Relaxed structures from a DFT study of cyclo[C(CH2CH3)(Si)CHCHCHCH] adsorbed on Si-terminated NiSi2(111)

They can include metastable forms and reference structures, such as a clean host or a free molecule. Learned potentials proposed many of the starting structures, and made any amorphous part.

A slab (C7H9Ni36Si73), relaxed in rev-vdW-DF2 with the first 54 atoms held:
125
Lattice="11.5344 0 0 -5.7672 9.9891 0 0 0 30" pbc="T T F"
Si 0 2.22 6
Si 3.845 2.22 6
Si 7.69 2.22 6
Si -1.922 5.55 6
Si 1.922 5.55 6
Si 5.767 5.55 6
Si -3.845 8.879 6
Si 0 8.879 6
Si 3.845 8.879 6
Ni 1.922 1.11 6.785
Ni 5.767 1.11 6.785
Ni 9.612 1.11 6.785
Ni 0 4.44 6.785
Ni 3.845 4.44 6.785
Ni 7.69 4.44 6.785
Ni -1.922 7.769 6.785
Ni 1.922 7.769 6.785
Ni 5.767 7.769 6.785
Si 0 0 7.57
Si 3.845 0 7.57
Si 7.69 0 7.57
Si -1.922 3.33 7.57
Si 1.922 3.33 7.57
Si 5.767 3.33 7.57
Si -3.845 6.659 7.57
Si 0 6.659 7.57
Si 3.845 6.659 7.57
Si 1.922 1.11 9.139
Si 5.767 1.11 9.139
Si 9.612 1.11 9.139
Si 0 4.44 9.139
Si 3.845 4.44 9.139
Si 7.69 4.44 9.139
Si -1.922 7.769 9.139
Si 1.922 7.769 9.139
Si 5.767 7.769 9.139
Ni 0 0 9.924
Ni 3.845 0 9.924
Ni 7.69 0 9.924
Ni -1.922 3.33 9.924
Ni 1.922 3.33 9.924
Ni 5.767 3.33 9.924
Ni -3.845 6.659 9.924
Ni 0 6.659 9.924
Ni 3.845 6.659 9.924
Si 0 2.22 10.709
Si 3.845 2.22 10.709
Si 7.69 2.22 10.709
Si -1.922 5.55 10.709
Si 1.922 5.55 10.709
Si 5.767 5.55 10.709
Si -3.845 8.879 10.709
Si 0 8.879 10.709
Si 3.845 8.879 10.709
Si -1.884 3.312 12.273
Si 1.969 3.334 12.277
Si 5.808 3.323 12.274
Si 0.021 6.646 12.281
Si 3.856 6.63 12.276
Si 7.698 6.622 12.277
Si -5.741 9.952 12.279
Si -1.89 9.969 12.282
Si 1.949 9.966 12.284
Ni 0.051 2.207 13.026
Ni 3.904 2.225 13.043
Ni -1.902 5.521 13.045
Ni -3.822 8.824 13.041
Ni 3.871 8.836 13.045
Ni 7.736 2.209 13.057
Ni 1.937 5.54 13.093
Ni 5.764 5.531 13.092
Ni 0.031 8.861 13.059
Si 1.975 1.082 13.714
Si 9.662 1.077 13.788
Si 5.819 1.095 13.857
Si 0.016 4.417 13.867
Si 3.848 4.422 13.928
Si 7.701 4.428 13.854
Si -1.884 7.734 13.855
Si 5.787 7.749 13.896
Si 1.95 7.757 13.909
Si 0.124 2.182 15.404
Si 7.794 2.192 15.44
Si -1.9 5.525 15.434
Si -3.795 8.806 15.443
Si 3.957 2.213 15.453
Si 1.923 5.54 15.515
Si 5.753 5.524 15.491
Si 0.022 8.85 15.453
Si 3.87 8.835 15.455
Ni 2.097 1.027 15.92
Ni 9.771 1.055 16.038
Ni 7.689 4.426 16.146
Ni 5.886 1.092 16.155
Ni -0.003 4.388 16.165
Ni -1.879 7.711 16.164
Ni 1.944 7.784 16.233
Ni 5.792 7.768 16.218
Ni 3.806 4.4 16.26
Si 0.183 0.088 16.927
Si 5.783 3.296 16.935
Si -3.814 6.633 16.906
Si 0.024 6.606 16.94
Si 3.864 6.641 16.943
Si -1.835 9.962 16.872
Si 7.79 0.035 17.029
Si 1.848 3.124 16.997
Si 9.589 3.306 16.981
Si 9.266 1.416 18.326
C 0.585 0.849 18.695
C 1.437 2.188 18.727
H 2.467 1.969 19.068
H 1.177 0.07 19.212
H 3.586 8.663 19.414
C 10.827 1.137 19.515
H 5.316 8.269 19.5
C 0.694 3.048 19.684
H 1.051 4.038 19.978
C -0.466 2.503 20.088
C 4.469 8.673 20.076
C 10.521 0.088 20.599
H -1.185 2.984 20.756
H 4.269 7.977 20.904
H 9.663 0.442 21.198
H 11.388 0.062 21.285

A slab (C7H9Ni36Si73), relaxed in rev-vdW-DF2 with the first 54 atoms held:
125
Lattice="11.5344 0 0 -5.7672 9.9891 0 0 0 30" pbc="T T F"
Si 0 2.22 6
Si 3.845 2.22 6
Si 7.69 2.22 6
Si -1.922 5.55 6
Si 1.922 5.55 6
Si 5.767 5.55 6
Si -3.845 8.879 6
Si 0 8.879 6
Si 3.845 8.879 6
Ni 1.922 1.11 6.785
Ni 5.767 1.11 6.785
Ni 9.612 1.11 6.785
Ni 0 4.44 6.785
Ni 3.845 4.44 6.785
Ni 7.69 4.44 6.785
Ni -1.922 7.769 6.785
Ni 1.922 7.769 6.785
Ni 5.767 7.769 6.785
Si 0 0 7.57
Si 3.845 0 7.57
Si 7.69 0 7.57
Si -1.922 3.33 7.57
Si 1.922 3.33 7.57
Si 5.767 3.33 7.57
Si -3.845 6.659 7.57
Si 0 6.659 7.57
Si 3.845 6.659 7.57
Si 1.922 1.11 9.139
Si 5.767 1.11 9.139
Si 9.612 1.11 9.139
Si 0 4.44 9.139
Si 3.845 4.44 9.139
Si 7.69 4.44 9.139
Si -1.922 7.769 9.139
Si 1.922 7.769 9.139
Si 5.767 7.769 9.139
Ni 0 0 9.924
Ni 3.845 0 9.924
Ni 7.69 0 9.924
Ni -1.922 3.33 9.924
Ni 1.922 3.33 9.924
Ni 5.767 3.33 9.924
Ni -3.845 6.659 9.924
Ni 0 6.659 9.924
Ni 3.845 6.659 9.924
Si 0 2.22 10.709
Si 3.845 2.22 10.709
Si 7.69 2.22 10.709
Si -1.922 5.55 10.709
Si 1.922 5.55 10.709
Si 5.767 5.55 10.709
Si -3.845 8.879 10.709
Si 0 8.879 10.709
Si 3.845 8.879 10.709
Si 0.015 0.007 12.276
Si -1.871 3.302 12.276
Si 1.965 3.318 12.283
Si 5.822 3.29 12.279
Si -3.809 6.624 12.279
Si 0.036 6.638 12.284
Si 3.873 6.641 12.282
Si -1.899 9.973 12.274
Si 1.943 9.984 12.273
Ni 3.891 2.19 13.048
Ni -1.883 5.508 13.043
Ni 5.81 5.493 13.041
Ni -3.834 8.868 13.025
Ni 3.85 8.886 13.041
Ni 0.054 2.212 13.096
Ni 7.763 2.199 13.094
Ni 1.959 5.536 13.061
Ni 0.022 8.872 13.054
Si 5.779 7.741 13.71
Si -1.904 7.74 13.78
Si 1.976 1.087 13.873
Si 5.826 1.098 13.858
Si 9.684 1.091 13.936
Si 0.045 4.429 13.909
Si 3.875 4.404 13.856
Si 7.742 4.418 13.893
Si 1.939 7.759 13.857
Si 3.931 2.196 15.436
Si 5.827 5.478 15.443
Si -3.858 8.852 15.401
Si 0.005 8.854 15.438
Si 0.103 2.213 15.521
Si 7.816 2.189 15.496
Si -1.835 5.504 15.451
Si 2.01 5.521 15.457
Si 3.841 8.874 15.456
Ni 5.703 7.693 15.916
Ni -1.973 7.719 16.024
Ni 2.034 1.066 16.171
Ni 5.876 1.094 16.151
Ni 3.913 4.383 16.164
Ni 7.78 4.432 16.215
Ni 0.091 4.455 16.233
Ni 1.91 7.753 16.153
Ni 9.765 1.068 16.272
Si 2.005 3.28 16.947
Si 5.842 3.303 16.904
Si 3.863 6.636 16.878
Si 7.62 6.734 16.896
Si 2.015 9.954 16.939
Si -1.833 3.317 16.961
Si 0 6.694 17.031
Si -5.57 9.784 17.016
Si -1.799 9.968 16.978
Si -1.488 8.073 18.313
C 7.201 7.462 18.66
C 6.367 8.808 18.732
H 6.593 6.679 19.148
H 5.33 8.589 19.053
C -3.04 7.703 19.487
C -4.43 9.611 19.743
H -2.511 5.627 19.814
H 0.993 0.604 20.075
C -3.292 9.021 20.155
C -2.662 6.537 20.423
H -1.683 6.758 20.885
H -2.586 9.458 20.866
H 6.864 5.988 21.115
C 7.847 6.264 21.525
H 8.182 5.435 22.165
H -3.831 7.15 22.16

A slab (C7H9Ni36Si73), relaxed in rev-vdW-DF2 with the first 54 atoms held:
125
Lattice="11.5344 0 0 -5.7672 9.9891 0 0 0 30" pbc="T T F"
Si 0 2.22 6
Si 3.845 2.22 6
Si 7.69 2.22 6
Si -1.922 5.55 6
Si 1.922 5.55 6
Si 5.767 5.55 6
Si -3.845 8.879 6
Si 0 8.879 6
Si 3.845 8.879 6
Ni 1.922 1.11 6.785
Ni 5.767 1.11 6.785
Ni 9.612 1.11 6.785
Ni 0 4.44 6.785
Ni 3.845 4.44 6.785
Ni 7.69 4.44 6.785
Ni -1.922 7.769 6.785
Ni 1.922 7.769 6.785
Ni 5.767 7.769 6.785
Si 0 0 7.57
Si 3.845 0 7.57
Si 7.69 0 7.57
Si -1.922 3.33 7.57
Si 1.922 3.33 7.57
Si 5.767 3.33 7.57
Si -3.845 6.659 7.57
Si 0 6.659 7.57
Si 3.845 6.659 7.57
Si 1.922 1.11 9.139
Si 5.767 1.11 9.139
Si 9.612 1.11 9.139
Si 0 4.44 9.139
Si 3.845 4.44 9.139
Si 7.69 4.44 9.139
Si -1.922 7.769 9.139
Si 1.922 7.769 9.139
Si 5.767 7.769 9.139
Ni 0 0 9.924
Ni 3.845 0 9.924
Ni 7.69 0 9.924
Ni -1.922 3.33 9.924
Ni 1.922 3.33 9.924
Ni 5.767 3.33 9.924
Ni -3.845 6.659 9.924
Ni 0 6.659 9.924
Ni 3.845 6.659 9.924
Si 0 2.22 10.709
Si 3.845 2.22 10.709
Si 7.69 2.22 10.709
Si -1.922 5.55 10.709
Si 1.922 5.55 10.709
Si 5.767 5.55 10.709
Si -3.845 8.879 10.709
Si 0 8.879 10.709
Si 3.845 8.879 10.709
Si -1.887 3.312 12.278
Si 1.951 3.313 12.279
Si 5.8 3.307 12.276
Si -3.808 6.647 12.275
Si 3.879 6.634 12.276
Si 0.04 6.654 12.273
Si -5.742 9.972 12.279
Si -1.895 9.975 12.272
Si 1.945 9.961 12.271
Ni 7.721 2.182 13.041
Ni -1.871 5.547 13.038
Ni 0.032 2.202 13.066
Ni 3.879 2.203 13.056
Ni 1.957 5.532 13.069
Ni 5.808 5.528 13.069
Ni 3.868 8.85 13.057
Ni -3.813 8.865 13.056
Ni 0.021 8.869 13.091
Si 9.643 1.082 13.842
Si 7.749 4.409 13.8
Si 5.801 7.751 13.843
Si 1.961 1.094 13.858
Si 5.799 1.1 13.886
Si 0.032 4.423 13.857
Si 3.884 4.42 13.857
Si 1.946 7.749 13.868
Si -1.898 7.75 13.881
Si 3.87 2.184 15.44
Si 7.732 2.156 15.427
Si 5.85 5.501 15.447
Si -1.85 5.557 15.425
Si 3.89 8.821 15.439
Si -3.804 8.885 15.437
Si 0.046 2.19 15.462
Si 1.981 5.52 15.454
Si 0.033 8.867 15.482
Ni 9.665 1.047 16.133
Ni 7.824 4.369 16.059
Ni 5.827 7.729 16.139
Ni 1.955 1.095 16.171
Ni 5.804 1.107 16.21
Ni 0.045 4.413 16.161
Ni 3.916 4.407 16.157
Ni 1.954 7.737 16.174
Ni -1.902 7.757 16.204
Si -1.876 3.261 16.927
Si 1.984 3.318 16.894
Si 0.024 6.624 16.911
Si 3.899 6.629 16.913
Si -5.726 9.938 16.892
Si -1.891 9.979 16.922
Si 1.968 9.961 16.91
Si 5.844 3.337 17.006
Si -3.813 6.629 16.983
Si 7.271 4.74 18.323
H 9.13 1.921 19.084
C 9.449 2.966 19.115
H 0.132 2.767 19.23
C -0.761 3.354 19.448
C 8.516 4.013 19.688
C -0.778 4.67 19.971
C -2.085 5.085 20.108
H 0.107 5.261 20.204
H 7.017 2.614 20.387
H -2.405 6.06 20.475
C 7.629 3.424 20.82
H 6.064 4.943 20.785
C 6.732 4.445 21.509
H 8.306 2.956 21.557
H 7.321 5.226 22.013
H 6.098 3.957 22.262

A slab (C7H9Ni36Si73), relaxed in rev-vdW-DF2 with the first 54 atoms held:
125
Lattice="11.5344 0 0 -5.7672 9.9891 0 0 0 30" pbc="T T F"
Si 0 2.22 6
Si 3.845 2.22 6
Si 7.69 2.22 6
Si -1.922 5.55 6
Si 1.922 5.55 6
Si 5.767 5.55 6
Si -3.845 8.879 6
Si 0 8.879 6
Si 3.845 8.879 6
Ni 1.922 1.11 6.785
Ni 5.767 1.11 6.785
Ni 9.612 1.11 6.785
Ni 0 4.44 6.785
Ni 3.845 4.44 6.785
Ni 7.69 4.44 6.785
Ni -1.922 7.769 6.785
Ni 1.922 7.769 6.785
Ni 5.767 7.769 6.785
Si 0 0 7.57
Si 3.845 0 7.57
Si 7.69 0 7.57
Si -1.922 3.33 7.57
Si 1.922 3.33 7.57
Si 5.767 3.33 7.57
Si -3.845 6.659 7.57
Si 0 6.659 7.57
Si 3.845 6.659 7.57
Si 1.922 1.11 9.139
Si 5.767 1.11 9.139
Si 9.612 1.11 9.139
Si 0 4.44 9.139
Si 3.845 4.44 9.139
Si 7.69 4.44 9.139
Si -1.922 7.769 9.139
Si 1.922 7.769 9.139
Si 5.767 7.769 9.139
Ni 0 0 9.924
Ni 3.845 0 9.924
Ni 7.69 0 9.924
Ni -1.922 3.33 9.924
Ni 1.922 3.33 9.924
Ni 5.767 3.33 9.924
Ni -3.845 6.659 9.924
Ni 0 6.659 9.924
Ni 3.845 6.659 9.924
Si 0 2.22 10.709
Si 3.845 2.22 10.709
Si 7.69 2.22 10.709
Si -1.922 5.55 10.709
Si 1.922 5.55 10.709
Si 5.767 5.55 10.709
Si -3.845 8.879 10.709
Si 0 8.879 10.709
Si 3.845 8.879 10.709
Si -1.885 3.313 12.277
Si 1.958 3.322 12.273
Si 5.807 3.315 12.274
Si -3.82 6.643 12.278
Si 0.026 6.643 12.275
Si 3.864 6.63 12.274
Si -5.736 9.967 12.281
Si -1.894 9.975 12.28
Si 1.955 9.967 12.279
Ni 0.048 2.21 13.045
Ni 3.875 8.839 13.041
Ni 3.886 2.216 13.052
Ni 7.73 2.202 13.066
Ni -1.893 5.53 13.051
Ni 1.939 5.53 13.091
Ni 5.791 5.53 13.066
Ni -3.813 8.859 13.061
Ni 0.032 8.861 13.052
Si 1.964 1.096 13.823
Si 5.805 1.093 13.843
Si 9.666 1.077 13.813
Si 0.018 4.416 13.889
Si 3.871 4.427 13.877
Si 7.721 4.424 13.851
Si -1.887 7.745 13.853
Si 1.953 7.754 13.88
Si 5.798 7.752 13.86
Si 0.077 2.208 15.445
Si 3.918 2.214 15.437
Si 7.775 2.185 15.445
Si -1.887 5.545 15.437
Si 0.02 8.846 15.433
Si 3.879 8.826 15.44
Si 1.946 5.524 15.488
Si 5.807 5.519 15.452
Si -3.799 8.853 15.462
Ni 9.732 1.047 16.072
Ni 2.011 1.093 16.092
Ni 5.839 1.087 16.134
Ni 7.739 4.411 16.148
Ni 0.008 4.408 16.21
Ni 3.879 4.426 16.186
Ni -1.888 7.745 16.162
Ni 5.811 7.742 16.157
Ni 1.946 7.753 16.198
Si 1.949 3.285 16.927
Si 5.814 3.302 16.91
Si -3.809 6.624 16.898
Si 0.022 6.639 16.917
Si 3.891 6.654 16.923
Si -5.676 9.986 16.949
Si -1.854 9.975 16.877
Si 9.624 3.284 17.018
Si 1.969 9.976 16.975
Si 9.098 1.378 18.339
C 0.191 0.101 18.976
H 2.222 1.073 19.149
H 6.245 9.043 19.169
C 1.171 1.087 19.428
H 3.57 8.622 19.537
C 10.406 0.512 19.64
C 0.564 2.03 20.257
C 3.831 9.371 20.305
C -0.774 1.69 20.435
H 1.059 2.9 20.687
H 2.874 9.781 20.67
H 10.038 2.252 21.029
H 5.512 8.228 21.123
C 4.577 8.7 21.46
H 3.954 7.913 21.91
H 4.831 9.428 22.245
